Relaxed structures from a DFT study of W at the coincidence interface of Ru(0001) with bcc Ta(110)

They can include metastable forms and reference structures, such as a clean host or a free molecule. Learned potentials proposed many of the starting structures, and made any amorphous part.

A periodic cell (Ru83Ta40W), relaxed in r2SCAN with the first 22 atoms held:
124
Lattice="-4.0563 7.0257 0 -6.7605 -7.0257 0 -0.5443 -0.341 24.4468" pbc="T T T"
Ta -5.84 -5.061 20.402
Ta -8.843 -3.606 20.443
Ta -6.482 -2.196 20.449
Ta -9.472 -0.865 20.43
Ta -4.063 -0.865 20.43
Ta -7.08 0.648 20.432
Ta -1.671 0.648 20.432
Ta -4.488 1.965 20.402
Ta -7.491 3.42 20.443
Ta -5.131 4.83 20.449
Ru -6.695 -4.581 22.696
Ru -5.197 -2.349 22.712
Ru -7.977 -2.241 22.729
Ru -2.569 -2.241 22.729
Ru -9.255 0.135 22.736
Ru -3.846 0.135 22.736
Ru -7.994 2.344 22.735
Ru -2.585 2.344 22.735
Ru -5.344 2.445 22.696
Ru -3.846 4.677 22.712
Ru -6.494 -0.021 22.759
Ru -1.085 -0.021 22.759
Ru -6.04 -5.843 0.427
Ru -7.422 -3.502 0.422
Ru -4.711 -3.524 0.413
Ru -8.756 -1.156 0.425
Ru -6.038 -1.188 0.425
Ru -3.348 -1.155 0.42
Ru -7.37 1.162 0.443
Ru -4.687 1.184 0.427
Ru -1.963 1.163 0.444
Ru -6.07 3.525 0.421
Ru -3.359 3.502 0.415
Ru -4.685 5.838 0.425
Ru -6.05 -4.284 2.527
Ru -4.684 -1.958 2.523
Ru -1.991 -1.95 2.525
Ru -7.398 -1.949 2.529
Ru -8.744 0.391 2.532
Ru -6.035 0.384 2.533
Ru -3.335 0.392 2.531
Ru -0.626 0.384 2.536
Ru -7.399 2.734 2.526
Ru -4.7 2.74 2.53
Ru -1.992 2.732 2.529
Ru -3.334 5.07 2.528
Ru -6.047 -5.852 4.66
Ru -7.399 -3.521 4.667
Ru -4.692 -3.512 4.678
Ru -8.746 -1.172 4.685
Ru -6.035 -1.165 4.663
Ru -3.338 -1.172 4.673
Ru -7.388 1.172 4.662
Ru -4.69 1.172 4.67
Ru -1.986 1.172 4.675
Ru -6.043 3.514 4.677
Ru -3.336 3.507 4.67
Ru -4.69 5.861 4.665
Ru -6.038 -4.296 6.822
Ru -7.375 -1.957 6.811
Ru -1.97 -1.955 6.812
Ru -4.682 -1.949 6.819
Ru -8.746 0.395 6.808
Ru -6.048 0.395 6.814
Ru -3.338 0.386 6.817
Ru -0.634 0.395 6.817
Ru -7.392 2.739 6.823
Ru -4.683 2.731 6.821
Ru -1.985 2.743 6.83
Ru -3.338 5.073 6.815
Ru -6.051 -5.866 8.927
Ru -7.389 -3.53 8.942
Ru -4.695 -3.497 8.929
W -8.703 -1.183 8.931
Ru -3.294 -1.186 8.908
Ru -6.018 -1.146 8.929
Ru -7.402 1.182 8.925
Ru -4.698 1.162 8.923
Ru -2.004 1.183 8.93
Ru -6.03 3.509 8.931
Ru -3.34 3.521 8.933
Ru -4.693 5.868 8.927
Ru -5.996 -4.363 11.07
Ru -7.224 -2.034 11.12
Ru -10.037 -1.897 11.084
Ru -4.62 -1.889 11.058
Ru -8.774 0.323 11.088
Ru -3.375 0.332 11.06
Ru -6.107 0.472 11.059
Ru -0.69 0.471 11.063
Ru -4.648 2.662 11.08
Ru -7.432 2.78 11.081
Ru -2.023 2.784 11.091
Ru -5.903 4.996 11.091
Ta -7.414 -4.324 13.354
Ta -5.025 -2.952 13.356
Ta -8.077 -1.469 13.383
Ta -2.647 -1.479 13.382
Ta -10.879 -0.166 13.392
Ta -5.466 -0.166 13.377
Ta -8.462 1.338 13.379
Ta -3.039 1.319 13.372
Ta -6.068 2.7 13.353
Ta -3.681 4.057 13.368
Ta -5.935 -5.007 15.73
Ta -8.893 -3.626 15.726
Ta -6.488 -2.21 15.745
Ta -9.458 -0.805 15.739
Ta -4.049 -0.806 15.73
Ta -6.998 0.586 15.737
Ta -1.59 0.586 15.745
Ta -4.58 2.016 15.725
Ta -7.544 3.397 15.727
Ta -5.136 4.814 15.748
Ta -7.395 -4.325 18.053
Ta -4.989 -2.907 18.071
Ta -7.952 -1.526 18.073
Ta -2.544 -1.528 18.072
Ta -10.945 -0.098 18.072
Ta -5.535 -0.099 18.068
Ta -8.49 1.302 18.072
Ta -3.083 1.302 18.071
Ta -6.042 2.699 18.052
Ta -3.637 4.119 18.073

A periodic cell (Ru83Ta40W), relaxed in r2SCAN with the first 22 atoms held:
124
Lattice="-4.0563 7.0257 0 -6.7605 -7.0257 0 -0.5443 -0.341 24.4468" pbc="T T T"
Ta -5.84 -5.061 20.402
Ta -8.843 -3.606 20.443
Ta -6.482 -2.196 20.449
Ta -9.472 -0.865 20.43
Ta -4.063 -0.865 20.43
Ta -7.08 0.648 20.432
Ta -1.671 0.648 20.432
Ta -4.488 1.965 20.402
Ta -7.491 3.42 20.443
Ta -5.131 4.83 20.449
Ru -6.695 -4.581 22.696
Ru -5.197 -2.349 22.712
Ru -7.977 -2.241 22.729
Ru -2.569 -2.241 22.729
Ru -9.255 0.135 22.736
Ru -3.846 0.135 22.736
Ru -7.994 2.344 22.735
Ru -2.585 2.344 22.735
Ru -5.344 2.445 22.696
Ru -3.846 4.677 22.712
Ru -6.494 -0.021 22.759
Ru -1.085 -0.021 22.759
Ru -6.041 -5.841 0.426
Ru -7.424 -3.499 0.421
Ru -4.712 -3.523 0.414
Ru -8.757 -1.153 0.419
Ru -6.04 -1.187 0.426
Ru -3.349 -1.153 0.42
Ru -7.372 1.164 0.443
Ru -4.688 1.185 0.427
Ru -1.965 1.163 0.444
Ru -6.072 3.527 0.422
Ru -3.36 3.504 0.419
Ru -4.688 5.839 0.427
Ru -6.052 -4.282 2.528
Ru -4.688 -1.955 2.526
Ru -7.401 -1.948 2.527
Ru -1.992 -1.948 2.529
Ru -8.745 0.396 2.528
Ru -6.039 0.385 2.533
Ru -3.338 0.394 2.532
Ru -0.629 0.387 2.53
Ru -7.405 2.733 2.526
Ru -4.701 2.743 2.533
Ru -1.995 2.733 2.53
Ru -3.336 5.07 2.527
Ru -6.045 -5.85 4.667
Ru -7.397 -3.506 4.668
Ru -4.696 -3.51 4.678
Ru -8.745 -1.167 4.663
Ru -6.044 -1.169 4.673
Ru -3.342 -1.169 4.676
Ru -7.399 1.174 4.671
Ru -4.691 1.171 4.661
Ru -1.994 1.169 4.665
Ru -6.051 3.519 4.67
Ru -3.344 3.516 4.69
Ru -4.697 5.858 4.663
Ru -6.043 -4.292 6.818
Ru -7.389 -1.955 6.814
Ru -1.975 -1.957 6.817
Ru -4.688 -1.946 6.822
Ru -8.752 0.392 6.814
Ru -6.052 0.399 6.812
Ru -3.342 0.395 6.819
Ru -0.644 0.4 6.812
Ru -7.397 2.744 6.823
Ru -4.697 2.732 6.817
Ru -1.986 2.739 6.819
Ru -3.334 5.085 6.817
Ru -6.057 -5.857 8.922
Ru -7.384 -3.505 8.931
Ru -4.701 -3.494 8.93
Ru -8.701 -1.176 8.911
Ru -6.045 -1.161 8.923
Ru -3.305 -1.178 8.911
Ru -7.421 1.193 8.925
Ru -4.702 1.156 8.926
Ru -2.018 1.18 8.93
Ru -6.054 3.512 8.939
Ru -4.698 5.873 8.927
W -3.353 3.534 8.961
Ru -6.126 0.469 11.05
Ru -6.014 -4.353 11.076
Ru -7.268 -2.015 11.087
Ru -4.646 -1.879 11.06
Ru -10.053 -1.849 11.077
Ru -3.387 0.345 11.069
Ru -8.795 0.353 11.057
Ru -0.711 0.478 11.062
Ru -4.67 2.664 11.1
Ru -7.438 2.79 11.091
Ru -2.019 2.801 11.114
Ru -5.906 5.005 11.091
Ta -7.408 -4.324 13.365
Ta -5.008 -2.964 13.357
Ta -8.053 -1.483 13.385
Ta -2.645 -1.473 13.381
Ta -10.868 -0.17 13.384
Ta -5.464 -0.165 13.375
Ta -8.451 1.319 13.371
Ta -3.042 1.313 13.383
Ta -6.067 2.704 13.362
Ta -3.659 4.045 13.358
Ta -5.929 -5.014 15.729
Ta -8.889 -3.633 15.733
Ta -6.483 -2.217 15.742
Ta -9.45 -0.812 15.731
Ta -4.047 -0.807 15.73
Ta -6.994 0.583 15.74
Ta -1.583 0.579 15.745
Ta -4.58 2.015 15.731
Ta -7.541 3.397 15.73
Ta -5.129 4.809 15.743
Ta -7.393 -4.33 18.054
Ta -4.988 -2.907 18.071
Ta -7.949 -1.529 18.072
Ta -2.541 -1.528 18.072
Ta -10.941 -0.103 18.07
Ta -5.533 -0.1 18.069
Ta -8.489 1.3 18.071
Ta -3.08 1.3 18.073
Ta -6.042 2.699 18.053
Ta -3.636 4.117 18.073

A periodic cell (Ru83Ta40W), relaxed in r2SCAN with the first 22 atoms held:
124
Lattice="-4.0563 7.0257 0 -6.7605 -7.0257 0 -0.5443 -0.341 24.4468" pbc="T T T"
Ta -5.84 -5.061 20.402
Ta -8.843 -3.606 20.443
Ta -6.482 -2.196 20.449
Ta -9.472 -0.865 20.43
Ta -4.063 -0.865 20.43
Ta -7.08 0.648 20.432
Ta -1.671 0.648 20.432
Ta -4.488 1.965 20.402
Ta -7.491 3.42 20.443
Ta -5.131 4.83 20.449
Ru -6.695 -4.581 22.696
Ru -5.197 -2.349 22.712
Ru -7.977 -2.241 22.729
Ru -2.569 -2.241 22.729
Ru -9.255 0.135 22.736
Ru -3.846 0.135 22.736
Ru -7.994 2.344 22.735
Ru -2.585 2.344 22.735
Ru -5.344 2.445 22.696
Ru -3.846 4.677 22.712
Ru -6.494 -0.021 22.759
Ru -1.085 -0.021 22.759
Ru -6.042 -5.845 0.427
Ru -7.425 -3.504 0.426
Ru -4.713 -3.526 0.414
Ru -8.76 -1.157 0.42
Ru -6.04 -1.191 0.425
Ru -3.351 -1.157 0.419
Ru -7.373 1.16 0.441
Ru -4.689 1.182 0.426
Ru -1.964 1.16 0.444
Ru -6.073 3.522 0.421
Ru -3.361 3.5 0.414
Ru -4.688 5.835 0.425
Ru -6.056 -4.289 2.533
Ru -7.402 -1.955 2.528
Ru -4.691 -1.961 2.526
Ru -1.994 -1.954 2.527
Ru -8.747 0.389 2.527
Ru -6.039 0.381 2.531
Ru -3.34 0.387 2.529
Ru -0.631 0.38 2.535
Ru -7.403 2.726 2.527
Ru -4.706 2.737 2.529
Ru -1.995 2.728 2.531
Ru -3.338 5.064 2.526
Ru -6.052 -5.864 4.659
Ru -7.402 -3.522 4.689
Ru -4.696 -3.514 4.671
Ru -8.76 -1.179 4.665
Ru -6.04 -1.175 4.663
Ru -3.346 -1.18 4.673
Ru -7.401 1.163 4.671
Ru -4.697 1.168 4.668
Ru -1.991 1.159 4.664
Ru -6.05 3.504 4.678
Ru -3.351 3.513 4.668
Ru -4.694 5.849 4.676
Ru -6.039 -4.307 6.814
Ru -7.391 -1.96 6.811
Ru -4.694 -1.962 6.819
Ru -1.984 -1.967 6.815
Ru -8.757 0.376 6.814
Ru -6.055 0.389 6.813
Ru -3.348 0.378 6.815
Ru -0.648 0.391 6.818
Ru -7.406 2.727 6.822
Ru -4.693 2.723 6.819
Ru -2.001 2.724 6.82
Ru -3.335 5.067 6.822
Ru -6.065 -5.885 8.93
Ru -4.696 -3.496 8.935
Ru -8.726 -1.197 8.911
Ru -6.03 -1.171 8.927
Ru -3.319 -1.199 8.907
Ru -7.43 1.168 8.924
Ru -4.706 1.157 8.924
Ru -2.018 1.159 8.928
Ru -6.047 3.488 8.93
Ru -3.371 3.52 8.931
Ru -4.69 5.856 8.926
W -7.406 -3.538 8.956
Ru -5.992 -4.386 11.1
Ru -7.273 -2.045 11.108
Ru -10.051 -1.898 11.066
Ru -4.649 -1.901 11.072
Ru -8.796 0.316 11.066
Ru -3.398 0.321 11.062
Ru -6.13 0.457 11.057
Ru -0.726 0.458 11.069
Ru -4.671 2.649 11.081
Ru -7.438 2.765 11.076
Ru -2.055 2.753 11.095
Ru -5.925 4.987 11.075
Ta -7.395 -4.289 13.345
Ta -4.997 -2.927 13.373
Ta -8.031 -1.439 13.392
Ta -2.62 -1.447 13.378
Ta -10.845 -0.139 13.384
Ta -5.438 -0.133 13.383
Ta -3.023 1.344 13.368
Ta -8.434 1.353 13.37
Ta -6.043 2.731 13.353
Ta -3.643 4.09 13.364
Ta -5.916 -4.989 15.73
Ta -8.876 -3.605 15.726
Ta -6.469 -2.19 15.748
Ta -9.442 -0.784 15.738
Ta -4.028 -0.787 15.729
Ta -6.981 0.606 15.741
Ta -1.571 0.606 15.741
Ta -4.564 2.036 15.73
Ta -7.523 3.416 15.728
Ta -5.116 4.834 15.742
Ta -7.387 -4.315 18.052
Ta -4.979 -2.897 18.072
Ta -7.943 -1.516 18.074
Ta -2.534 -1.516 18.071
Ta -10.935 -0.087 18.069
Ta -5.525 -0.088 18.069
Ta -8.48 1.312 18.072
Ta -3.073 1.313 18.072
Ta -6.034 2.71 18.052
Ta -3.629 4.13 18.071

A periodic cell (Ru83Ta40W), relaxed in r2SCAN with the first 22 atoms held:
124
Lattice="-4.0563 7.0257 0 -6.7605 -7.0257 0 -0.5443 -0.341 24.4468" pbc="T T T"
Ta -5.84 -5.061 20.402
Ta -8.843 -3.606 20.443
Ta -6.482 -2.196 20.449
Ta -9.472 -0.865 20.43
Ta -4.063 -0.865 20.43
Ta -7.08 0.648 20.432
Ta -1.671 0.648 20.432
Ta -4.488 1.965 20.402
Ta -7.491 3.42 20.443
Ta -5.131 4.83 20.449
Ru -6.695 -4.581 22.696
Ru -5.197 -2.349 22.712
Ru -7.977 -2.241 22.729
Ru -2.569 -2.241 22.729
Ru -9.255 0.135 22.736
Ru -3.846 0.135 22.736
Ru -7.994 2.344 22.735
Ru -2.585 2.344 22.735
Ru -5.344 2.445 22.696
Ru -3.846 4.677 22.712
Ru -6.494 -0.021 22.759
Ru -1.085 -0.021 22.759
Ru -6.048 -5.842 0.426
Ru -7.431 -3.502 0.422
Ru -4.719 -3.525 0.414
Ru -8.765 -1.156 0.418
Ru -6.047 -1.19 0.425
Ru -3.357 -1.156 0.421
Ru -7.38 1.162 0.444
Ru -4.696 1.183 0.427
Ru -1.972 1.162 0.448
Ru -6.079 3.523 0.421
Ru -3.368 3.502 0.414
Ru -4.696 5.837 0.425
Ru -6.067 -4.287 2.532
Ru -4.703 -1.96 2.524
Ru -2.005 -1.952 2.528
Ru -7.413 -1.95 2.524
Ru -8.757 0.39 2.528
Ru -6.053 0.381 2.532
Ru -3.349 0.39 2.534
Ru -0.643 0.382 2.536
Ru -7.415 2.729 2.53
Ru -4.714 2.739 2.532
Ru -2.007 2.729 2.531
Ru -3.348 5.067 2.522
Ru -6.062 -5.851 4.659
Ru -7.411 -3.516 4.672
Ru -4.716 -3.517 4.678
Ru -8.769 -1.176 4.673
Ru -6.063 -1.174 4.672
Ru -3.358 -1.181 4.665
Ru -7.418 1.166 4.672
Ru -4.716 1.175 4.661
Ru -2.009 1.167 4.684
Ru -6.065 3.509 4.68
Ru -3.368 3.511 4.669
Ru -4.714 5.847 4.664
Ru -6.07 -4.304 6.823
Ru -7.412 -1.961 6.814
Ru -4.713 -1.956 6.817
Ru -2.002 -1.959 6.817
Ru -8.778 0.383 6.815
Ru -6.076 0.395 6.811
Ru -3.373 0.38 6.813
Ru -0.661 0.392 6.81
Ru -7.425 2.731 6.825
Ru -4.711 2.723 6.823
Ru -2.017 2.737 6.817
Ru -3.362 5.071 6.819
Ru -6.076 -5.859 8.93
Ru -7.41 -3.533 8.937
Ru -4.736 -3.509 8.928
Ru -8.75 -1.187 8.907
Ru -6.064 -1.159 8.918
Ru -3.337 -1.203 8.911
Ru -7.453 1.173 8.928
Ru -4.747 1.16 8.93
Ru -6.066 3.493 8.93
Ru -3.389 3.523 8.937
Ru -4.72 5.857 8.924
W -2.041 1.177 8.958
Ru -6.049 -4.369 11.09
Ru -7.302 -2.023 11.063
Ru -4.689 -1.891 11.057
Ru -8.833 0.327 11.066
Ru -3.452 0.31 11.081
Ru -6.169 0.46 11.08
Ru -0.772 0.46 11.113
Ru -4.686 2.655 11.085
Ru -7.471 2.773 11.073
Ru -2.057 2.8 11.1
Ru -5.959 4.997 11.062
Ru -3.33 5.146 11.066
Ta -6.039 2.739 13.347
Ta -7.373 -4.292 13.367
Ta -4.972 -2.941 13.359
Ta -8.014 -1.448 13.377
Ta -2.594 -1.439 13.38
Ta -10.822 -0.136 13.401
Ta -5.417 -0.132 13.384
Ta -8.409 1.34 13.365
Ta -2.983 1.346 13.366
Ta -3.627 4.08 13.367
Ta -5.901 -4.995 15.73
Ta -8.863 -3.612 15.729
Ta -6.452 -2.194 15.736
Ta -9.415 -0.794 15.74
Ta -4.014 -0.787 15.727
Ta -6.962 0.603 15.742
Ta -4.553 2.036 15.727
Ta -7.514 3.417 15.726
Ta -5.101 4.832 15.738
Ta -1.553 0.6 15.751
Ta -7.38 -4.318 18.053
Ta -4.973 -2.897 18.07
Ta -7.932 -1.519 18.071
Ta -2.525 -1.517 18.069
Ta -10.924 -0.09 18.073
Ta -5.518 -0.089 18.066
Ta -8.472 1.312 18.073
Ta -3.067 1.311 18.074
Ta -6.028 2.71 18.051
Ta -3.622 4.126 18.071

A periodic cell (Ru83Ta40W), relaxed in r2SCAN with the first 22 atoms held:
124
Lattice="-4.0563 7.0257 0 -6.7605 -7.0257 0 -0.5443 -0.341 24.4468" pbc="T T T"
Ta -5.84 -5.061 20.402
Ta -8.843 -3.606 20.443
Ta -6.482 -2.196 20.449
Ta -9.472 -0.865 20.43
Ta -4.063 -0.865 20.43
Ta -7.08 0.648 20.432
Ta -1.671 0.648 20.432
Ta -4.488 1.965 20.402
Ta -7.491 3.42 20.443
Ta -5.131 4.83 20.449
Ru -6.695 -4.581 22.696
Ru -5.197 -2.349 22.712
Ru -7.977 -2.241 22.729
Ru -2.569 -2.241 22.729
Ru -9.255 0.135 22.736
Ru -3.846 0.135 22.736
Ru -7.994 2.344 22.735
Ru -2.585 2.344 22.735
Ru -5.344 2.445 22.696
Ru -3.846 4.677 22.712
Ru -6.494 -0.021 22.759
Ru -1.085 -0.021 22.759
Ru -6.043 -5.842 0.427
Ru -7.426 -3.502 0.421
Ru -4.714 -3.525 0.414
Ru -8.76 -1.156 0.418
Ru -6.042 -1.189 0.427
Ru -3.353 -1.156 0.42
Ru -7.375 1.162 0.444
Ru -4.691 1.183 0.431
Ru -1.966 1.162 0.444
Ru -6.075 3.524 0.421
Ru -3.362 3.501 0.413
Ru -4.69 5.836 0.424
Ru -6.058 -4.285 2.532
Ru -7.406 -1.952 2.526
Ru -4.693 -1.958 2.526
Ru -1.996 -1.95 2.523
Ru -8.751 0.39 2.529
Ru -6.041 0.384 2.537
Ru -3.342 0.391 2.533
Ru -0.631 0.381 2.531
Ru -7.406 2.73 2.529
Ru -4.706 2.739 2.533
Ru -1.998 2.731 2.528
Ru -3.34 5.069 2.522
Ru -6.052 -5.855 4.669
Ru -7.406 -3.518 4.678
Ru -4.701 -3.514 4.679
Ru -8.757 -1.173 4.673
Ru -6.047 -1.179 4.666
Ru -3.352 -1.18 4.664
Ru -7.409 1.175 4.664
Ru -4.7 1.172 4.68
Ru -1.992 1.173 4.663
Ru -6.059 3.509 4.671
Ru -3.343 3.513 4.668
Ru -4.697 5.853 4.671
Ru -6.05 -4.298 6.824
Ru -7.395 -1.96 6.813
Ru -1.987 -1.96 6.813
Ru -4.695 -1.95 6.822
Ru -8.758 0.387 6.813
Ru -6.066 0.39 6.809
Ru -3.344 0.384 6.808
Ru -0.653 0.393 6.812
Ru -7.405 2.733 6.826
Ru -4.698 2.734 6.817
Ru -2.002 2.731 6.823
Ru -3.342 5.075 6.819
Ru -6.063 -5.87 8.922
Ru -7.408 -3.533 8.929
Ru -4.706 -3.499 8.931
Ru -8.72 -1.181 8.905
Ru -6.047 -1.173 8.929
Ru -3.321 -1.193 8.912
Ru -7.445 1.181 8.933
W -4.712 1.159 8.945
Ru -2.014 1.188 8.929
Ru -6.057 3.498 8.936
Ru -3.345 3.525 8.933
Ru -4.697 5.86 8.923
Ru -6.016 -4.365 11.071
Ru -7.284 -2.038 11.075
Ru -4.655 -1.882 11.069
Ru -8.81 0.328 11.064
Ru -3.38 0.321 11.082
Ru -6.159 0.448 11.094
Ru -0.719 0.463 11.066
Ru -4.658 2.67 11.101
Ru -7.441 2.775 11.083
Ru -2.046 2.769 11.088
Ru -5.925 5.004 11.077
Ru -3.302 5.14 11.061
Ta -7.394 -4.304 13.349
Ta -4.996 -2.952 13.358
Ta -8.029 -1.455 13.375
Ta -2.624 -1.456 13.385
Ta -10.849 -0.151 13.382
Ta -5.419 -0.139 13.392
Ta -8.429 1.334 13.37
Ta -3.016 1.346 13.387
Ta -6.052 2.72 13.365
Ta -3.645 4.08 13.365
Ta -5.916 -4.998 15.727
Ta -8.877 -3.619 15.726
Ta -6.47 -2.202 15.739
Ta -9.437 -0.797 15.729
Ta -4.029 -0.795 15.734
Ta -6.979 0.597 15.742
Ta -1.568 0.595 15.747
Ta -4.565 2.028 15.738
Ta -7.526 3.408 15.729
Ta -5.117 4.826 15.745
Ta -7.386 -4.321 18.051
Ta -4.982 -2.902 18.071
Ta -7.943 -1.521 18.07
Ta -2.534 -1.522 18.074
Ta -10.933 -0.094 18.069
Ta -5.525 -0.093 18.069
Ta -8.482 1.308 18.071
Ta -3.072 1.307 18.075
Ta -6.035 2.704 18.055
Ta -3.629 4.124 18.073

A periodic cell (Ru83Ta40W), relaxed in r2SCAN with the first 22 atoms held:
124
Lattice="-4.0563 7.0257 0 -6.7605 -7.0257 0 -0.5443 -0.341 24.4468" pbc="T T T"
Ta -5.84 -5.061 20.402
Ta -8.843 -3.606 20.443
Ta -6.482 -2.196 20.449
Ta -9.472 -0.865 20.43
Ta -4.063 -0.865 20.43
Ta -7.08 0.648 20.432
Ta -1.671 0.648 20.432
Ta -4.488 1.965 20.402
Ta -7.491 3.42 20.443
Ta -5.131 4.83 20.449
Ru -6.695 -4.581 22.696
Ru -5.197 -2.349 22.712
Ru -7.977 -2.241 22.729
Ru -2.569 -2.241 22.729
Ru -9.255 0.135 22.736
Ru -3.846 0.135 22.736
Ru -7.994 2.344 22.735
Ru -2.585 2.344 22.735
Ru -5.344 2.445 22.696
Ru -3.846 4.677 22.712
Ru -6.494 -0.021 22.759
Ru -1.085 -0.021 22.759
Ru -6.04 -5.84 0.427
Ru -7.422 -3.498 0.422
Ru -4.711 -3.521 0.415
Ru -8.757 -1.152 0.42
Ru -6.039 -1.185 0.43
Ru -3.349 -1.151 0.419
Ru -7.372 1.166 0.444
Ru -4.688 1.187 0.428
Ru -1.963 1.166 0.443
Ru -6.071 3.528 0.42
Ru -3.358 3.504 0.413
Ru -4.687 5.84 0.425
Ru -6.051 -4.279 2.531
Ru -4.687 -1.952 2.527
Ru -7.398 -1.945 2.529
Ru -1.988 -1.945 2.525
Ru -8.743 0.396 2.53
Ru -6.036 0.388 2.536
Ru -3.335 0.397 2.529
Ru -0.627 0.389 2.534
Ru -7.399 2.737 2.526
Ru -4.699 2.748 2.528
Ru -1.993 2.735 2.528
Ru -3.337 5.073 2.523
Ru -6.041 -5.845 4.671
Ru -7.391 -3.514 4.668
Ru -4.696 -3.511 4.671
Ru -8.75 -1.16 4.666
Ru -6.039 -1.164 4.683
Ru -3.335 -1.16 4.664
Ru -7.402 1.178 4.661
Ru -4.683 1.182 4.66
Ru -1.987 1.176 4.672
Ru -6.043 3.519 4.676
Ru -3.34 3.521 4.677
Ru -4.688 5.861 4.673
Ru -6.036 -4.282 6.826
Ru -7.389 -1.951 6.81
Ru -4.677 -1.941 6.816
Ru -1.974 -1.948 6.812
Ru -8.743 0.393 6.818
Ru -6.045 0.411 6.807
Ru -3.339 0.394 6.813
Ru -0.639 0.406 6.815
Ru -7.395 2.746 6.823
Ru -4.684 2.742 6.822
Ru -1.985 2.744 6.823
Ru -3.328 5.087 6.818
Ru -6.044 -5.85 8.924
Ru -7.39 -3.521 8.937
Ru -4.695 -3.489 8.931
Ru -8.719 -1.17 8.911
Ru -3.286 -1.159 8.914
W -6.036 -1.144 8.939
Ru -7.425 1.191 8.931
Ru -4.681 1.174 8.927
Ru -2.014 1.187 8.929
Ru -6.038 3.517 8.933
Ru -3.336 3.547 8.927
Ru -4.679 5.874 8.922
Ru -5.999 -4.337 11.075
Ru -7.268 -2.005 11.106
Ru -10.044 -1.875 11.07
Ru -4.633 -1.874 11.085
Ru -8.787 0.342 11.068
Ru -3.385 0.343 11.075
Ru -6.102 0.515 11.083
Ru -0.694 0.49 11.051
Ru -4.646 2.697 11.063
Ru -7.435 2.793 11.08
Ru -2.03 2.786 11.081
Ru -5.908 5.017 11.09
Ta -6.059 2.694 13.347
Ta -7.417 -4.332 13.355
Ta -5.015 -2.986 13.37
Ta -8.063 -1.482 13.397
Ta -2.652 -1.488 13.388
Ta -10.883 -0.174 13.376
Ta -5.47 -0.202 13.385
Ta -8.451 1.307 13.376
Ta -3.049 1.313 13.372
Ta -3.666 4.055 13.358
Ta -5.933 -5.015 15.727
Ta -8.896 -3.636 15.728
Ta -6.485 -2.223 15.749
Ta -9.461 -0.811 15.735
Ta -4.046 -0.817 15.735
Ta -6.998 0.572 15.741
Ta -1.59 0.579 15.739
Ta -4.582 2.006 15.722
Ta -7.536 3.386 15.732
Ta -5.135 4.805 15.743
Ta -7.396 -4.33 18.052
Ta -4.989 -2.912 18.074
Ta -7.953 -1.53 18.073
Ta -2.542 -1.532 18.072
Ta -10.944 -0.102 18.069
Ta -5.534 -0.104 18.07
Ta -8.491 1.298 18.071
Ta -3.082 1.297 18.07
Ta -6.042 2.693 18.052
Ta -3.638 4.115 18.07
